Relaxed crystal structures

PmP2O6Br (I4/mmm), relaxed in r2SCAN+rVV10:
{"group": "I4/mmm", "cell": {"a": 8.136, "c": 13.949}, "sites": [["Pm", "4e", 0, 0, 0.1567], ["P", "8i", 0.3563, 0, 0], ["O", "8j", 0.1387, 0.5, 0], ["O", "16n", 0, 0.2601, 0.0909], ["Br", "4e", 0, 0, 0.3499]]}

PmP2O6Br (P-1), relaxed in r2SCAN+rVV10:
{"group": "P-1", "cell": {"a": 5.316, "b": 6.982, "c": 9.907, "alpha": 89.48, "beta": 87.09, "gamma": 83}, "sites": [["Pm", "2i", 0.5048, 0.5207, 0.2777], ["Br", "2i", 0.7641, 0.2893, 0.4857], ["P", "2i", 1.0521, 0.2387, 0.129], ["P", "2i", 0.9595, 0.8308, 0.1666], ["O", "2i", 0.9548, 1.0531, 0.1984], ["O", "2i", 0.1489, 0.1644, -0.0184], ["O", "2i", 0.2784, 0.2863, 0.1984], ["O", "2i", 0.8286, 0.3897, 0.1247], ["O", "2i", 0.767, 0.759, 0.2617], ["O", "2i", 0.225, 0.7328, 0.162]]}

PmP2O6Br (P21), relaxed in r2SCAN+rVV10:
{"group": "P2_1", "cell": {"a": 5.36, "b": 6.819, "c": 9.92, "beta": 89.38}, "sites": [["Pm", "2a", 0.4909, 0.718, 0.2927], ["Br", "2a", 0.6795, 0.5493, 0.5414], ["P", "2a", 1.0208, -0.0117, 0.1256], ["P", "2a", 0.9786, 0.432, 0.1706], ["O", "2a", 0.0542, 0.2091, 0.1684], ["O", "2a", 0.0721, 0.508, 0.026], ["O", "2a", 0.8152, -0.1014, 0.2065], ["O", "2a", 0.2707, 0.8936, 0.13], ["O", "2a", 0.1429, 0.5281, 0.2712], ["O", "2a", 0.704, 0.4604, 0.1857]]}

PmP2O6Br (P21/c), relaxed in r2SCAN+rVV10:
{"group": "P2_1/c", "cell": {"a": 5.439, "b": 11.753, "c": 11.403, "beta": 89.6}, "sites": [["Pm", "4e", 0.4381, 0.3597, 0.866], ["Br", "4e", 0.6459, 0.396, 0.1002], ["P", "4e", -0.0834, 0.1651, 0.9248], ["P", "4e", -0.0303, 0.0639, 0.17], ["O", "4e", 0.874, 0.0988, 0.0442], ["O", "4e", -0.0307, 0.929, 0.1598], ["O", "4e", 0.107, 0.2555, 0.9356], ["O", "4e", 0.667, 0.1967, 0.8832], ["O", "4e", 0.7761, 0.092, 0.2576], ["O", "4e", 0.2217, 0.1089, 0.1919]]}

PmP2O6Br (C2/m), relaxed in r2SCAN+rVV10:
{"group": "C2/m", "cell": {"a": 13.692, "b": 9.128, "c": 5.581, "beta": 79.35}, "sites": [["Pm", "4i", 0.3169, 0, 0.7333], ["Br", "4i", 0.3748, 0, 0.2159], ["P", "8j", 0.0999, 0.1573, 0.0952], ["O", "8j", 0.1832, 0.1479, 0.8816], ["O", "8j", 0.106, 0.27, 0.2845], ["O", "4i", 0.0843, 0, 0.2278], ["O", "4g", 0, 0.1817, 0]]}

PmP2O6Br (C2/m), relaxed in r2SCAN+rVV10:
{"group": "C2/m", "cell": {"a": 14.104, "b": 8.841, "c": 5.104, "beta": 75.17}, "sites": [["Pm", "4i", 0.2466, 0, 0.3651], ["Br", "4i", 0.3556, 0, 0.7881], ["P", "8j", 0.1082, 0.1672, 0.9481], ["O", "4i", 0.1, 0, 0.8141], ["O", "8j", 0.1722, 0.2525, 0.7177], ["O", "8j", 0.1346, 0.1477, 0.2081], ["O", "4g", 0, 0.2308, 0]]}

PmP2O6Br (Pbcm), relaxed in r2SCAN+rVV10:
{"group": "Pbcm", "cell": {"a": 5.049, "b": 13.514, "c": 8.634}, "sites": [["Pm", "4d", 0.8716, 0.0141, 0.25], ["Br", "4d", 0.3732, 0.8983, 0.25], ["P", "8e", 0.3463, 0.1482, 0.0793], ["O", "4d", 0.2106, 0.1639, 0.25], ["O", "8e", 0.1664, 0.0728, 1.0076], ["O", "8e", 0.6326, 0.1296, 0.0991], ["O", "4c", 0.2814, 0.25, 0]]}

PmP2O6Br (P21), relaxed in r2SCAN+rVV10:
{"group": "P2_1", "cell": {"a": 15.748, "b": 8.46, "c": 7.154, "beta": 93.97}, "sites": [["Pm", "2a", 0.1792, 0.128, 0.034], ["Pm", "2a", 0.1779, 0.8864, 0.5304], ["Pm", "2a", 0.4993, 0.467, 0.8817], ["P", "2a", 0.1693, 0.7541, 0.0366], ["P", "2a", 0.1759, 0.2634, 0.5315], ["P", "2a", 0.293, 0.4964, 0.0214], ["P", "2a", 0.2999, 0.5209, 0.6121], ["P", "2a", 0.05, 0.4927, 0.0575], ["P", "2a", 0.0525, 0.5213, 0.4708], ["O", "2a", 0.1943, 0.8551, 0.8751], ["O", "2a", 0.1933, 0.1557, 0.6984], ["O", "2a", 0.1477, 0.853, 0.2013], ["O", "2a", 0.1582, 0.1669, 0.3569], ["O", "2a", 0.2421, 0.6391, 0.1099], ["O", "2a", 0.2516, 0.3779, 0.4993], ["O", "2a", 0.0933, 0.6441, -0.0355], ["O", "2a", 0.0981, 0.3718, 0.5743], ["O", "2a", 0.256, 0.5051, 0.8077], ["O", "2a", 0.0891, 0.5076, 0.2689], ["O", "2a", 0.2627, 0.3472, 0.1021], ["O", "2a", 0.2692, 0.6716, 0.5246], ["O", "2a", 0.0849, 0.3459, 0.9792], ["O", "2a", 0.0872, 0.6689, 0.5582], ["O", "2a", 0.3839, 0.5409, 0.0419], ["O", "2a", 0.3915, 0.4834, 0.6313], ["O", "2a", 0.9572, 0.5214, 0.0447], ["O", "2a", 0.9598, 0.4918, 0.462], ["Br", "2a", 0.5244, 0.2939, 0.2383], ["Br", "2a", 0.3329, 0.9894, 0.2923], ["Br", "2a", 0.4032, 0.163, 0.8327]]}

PmP2O6Br (P21), relaxed in r2SCAN+rVV10:
{"group": "P2_1", "cell": {"a": 6.993, "b": 7.224, "c": 18.545, "beta": 81.19}, "sites": [["Pm", "2a", 0.8939, 0.25, 0.0501], ["Pm", "2a", 0.2354, 0.7682, 0.3097], ["Pm", "2a", 0.9779, 0.1938, 0.4328], ["P", "2a", 0.3135, 0.2767, 0.2707], ["P", "2a", 0.7638, 0.7497, 0.0854], ["P", "2a", 0.7424, 0.2211, 0.2556], ["P", "2a", 0.3553, 0.7021, 0.1142], ["P", "2a", 0.3764, 0.2866, 0.1129], ["P", "2a", 0.7403, 0.81, 0.2472], ["O", "2a", 0.2342, 0.1218, 0.3218], ["O", "2a", 0.8455, 0.5759, 0.0482], ["O", "2a", 0.2083, 0.4562, 0.2772], ["O", "2a", 0.881, 0.9189, 0.0618], ["O", "2a", 0.5334, 0.3168, 0.2769], ["O", "2a", 0.5512, 0.7813, 0.0685], ["O", "2a", 0.318, 0.1953, 0.1915], ["O", "2a", 0.7326, 0.7158, 0.1696], ["O", "2a", 0.6748, 0.0181, 0.235], ["O", "2a", 0.4191, 0.496, 0.1314], ["O", "2a", 0.8455, 0.3017, 0.1865], ["O", "2a", 0.3209, 0.801, 0.1852], ["O", "2a", 0.5623, 0.2023, 0.0794], ["O", "2a", 0.5782, 0.7263, 0.2984], ["O", "2a", 0.8311, 0.2208, 0.3242], ["O", "2a", 0.209, 0.704, 0.0647], ["O", "2a", 0.2054, 0.273, 0.0752], ["O", "2a", 0.9457, 0.8049, 0.2577], ["Br", "2a", 0.2642, 0.5019, 0.4335], ["Br", "2a", 0.879, 0.8055, 0.4152], ["Br", "2a", 0.7027, 0.4565, 0.5248]]}

PmP2O6Br (P-1), relaxed in r2SCAN+rVV10:
{"group": "P-1", "cell": {"a": 4.726, "b": 8.233, "c": 8.909, "alpha": 110.42, "beta": 95.85, "gamma": 86.82}, "sites": [["Pm", "2i", 0.1605, 0.8537, 0.2576], ["Br", "2i", 0.2759, 0.1887, 0.5435], ["P", "2i", 0.2735, 0.819, 0.854], ["P", "2i", 0.7973, 0.6197, 0.8681], ["O", "2i", 0.0757, 0.6521, 0.7958], ["O", "2i", 0.5694, 0.7321, 0.7969], ["O", "2i", 0.2881, 0.8949, 0.0337], ["O", "2i", 0.8255, 0.6931, 0.0471], ["O", "2i", 0.1862, 0.9336, 0.7599], ["O", "2i", 0.7257, 0.4342, 0.7882]]}

PmP2O6Br (P21), relaxed in r2SCAN+rVV10:
{"group": "P2_1", "cell": {"a": 8.117, "b": 4.748, "c": 9.002, "beta": 110.08}, "sites": [["Pm", "2a", 0.8582, 0.194, 0.2577], ["Br", "2a", 0.1911, 0.2318, 0.5434], ["P", "2a", 0.8216, 0.373, 0.859], ["P", "2a", 0.6191, 0.8779, 0.8768], ["O", "2a", 0.6579, 0.1635, 0.8007], ["O", "2a", 0.726, 0.6662, 0.806], ["O", "2a", 0.9009, 0.357, 0.0354], ["O", "2a", 0.6943, 0.884, 0.0525], ["O", "2a", 0.9384, 0.337, 0.7642], ["O", "2a", 0.4293, 0.8179, 0.8007]]}

PmP2O6Br (P21/c), relaxed in r2SCAN+rVV10:
{"group": "P2_1/c", "cell": {"a": 4.735, "b": 8.1, "c": 17.004, "beta": 81.24}, "sites": [["Pm", "4e", 0.2642, 0.9138, 0.8809], ["Br", "4e", 0.266, 0.1724, 0.0122], ["P", "4e", 0.594, -0.0049, 0.6792], ["P", "4e", 0.0913, 0.7855, 0.6885], ["O", "4e", 0.4057, 0.8471, 0.6522], ["O", "4e", 0.908, 0.9276, 0.6542], ["O", "4e", 0.5242, 0.0129, 0.7676], ["O", "4e", 0.0467, 0.7925, 0.7772], ["O", "4e", 0.5692, 0.1438, 0.6298], ["O", "4e", 0.0412, 0.6285, 0.6476]]}

PmP2O6Br (P21/c), relaxed in r2SCAN+rVV10:
{"group": "P2_1/c", "cell": {"a": 8.041, "b": 4.699, "c": 17.947, "beta": 109.36}, "sites": [["Pm", "4e", 0.8607, 0.1229, 0.1289], ["Br", "4e", 0.1949, 0.1637, 0.2702], ["P", "4e", 0.8207, 0.2972, 0.9284], ["P", "4e", 0.618, 0.8029, 0.9391], ["O", "4e", 0.6503, 0.0963, 0.9013], ["O", "4e", 0.7308, 0.5974, 0.9024], ["O", "4e", 0.9008, 0.2774, 0.0163], ["O", "4e", 0.6946, 0.8066, 0.0269], ["O", "4e", 0.9357, 0.2406, 0.88], ["O", "4e", 0.4281, 0.7342, 0.902]]}

PmP2O6Br (P-1), relaxed in r2SCAN+rVV10:
{"group": "P-1", "cell": {"a": 4.495, "b": 6.801, "c": 10.299, "alpha": 73.05, "beta": 92.12, "gamma": 70.65}, "sites": [["Pm", "2i", 0.2926, 0.0201, 0.2069], ["Br", "2i", 0.3406, 0.7812, 1.0021], ["P", "2i", 0.6714, 0.2536, 0.4149], ["P", "2i", 0.0325, 0.508, 0.2859], ["O", "2i", 0.7104, 0.1298, 0.3144], ["O", "2i", 0.0662, 0.394, 0.1811], ["O", "2i", 0.938, 0.358, 0.4187], ["O", "2i", 0.3731, 0.4823, 0.354], ["O", "2i", 0.6501, 0.1393, 0.5589], ["O", "2i", 0.835, 0.7453, 0.2511]]}

PmP2O6Br (P43212), relaxed in r2SCAN+rVV10:
{"group": "P4_32_12", "cell": {"a": 8.715, "c": 9.28}, "sites": [["Pm", "4a", 0.029, 0.029, 0], ["P", "8b", 0.0739, 0.6221, 0.888], ["O", "8b", 0.036, 0.5511, 0.0419], ["O", "8b", 0.0386, 0.7891, 0.8944], ["O", "8b", 0.0724, 0.2709, 0.0901], ["Br", "4a", 0.639, 0.639, 0]]}

PmP2O6Br (P43212), relaxed in r2SCAN:
{"group": "P4_32_12", "cell": {"a": 8.753, "c": 9.37}, "sites": [["Pm", "4a", 0.0277, 0.0277, 0], ["P", "8b", 0.0771, 0.6201, 0.8901], ["O", "8b", 0.0365, 0.5446, 0.04], ["O", "8b", 0.0409, 0.7859, 0.9], ["O", "8b", 0.073, 0.2669, 0.0944], ["Br", "4a", 0.6363, 0.6363, 0]]}
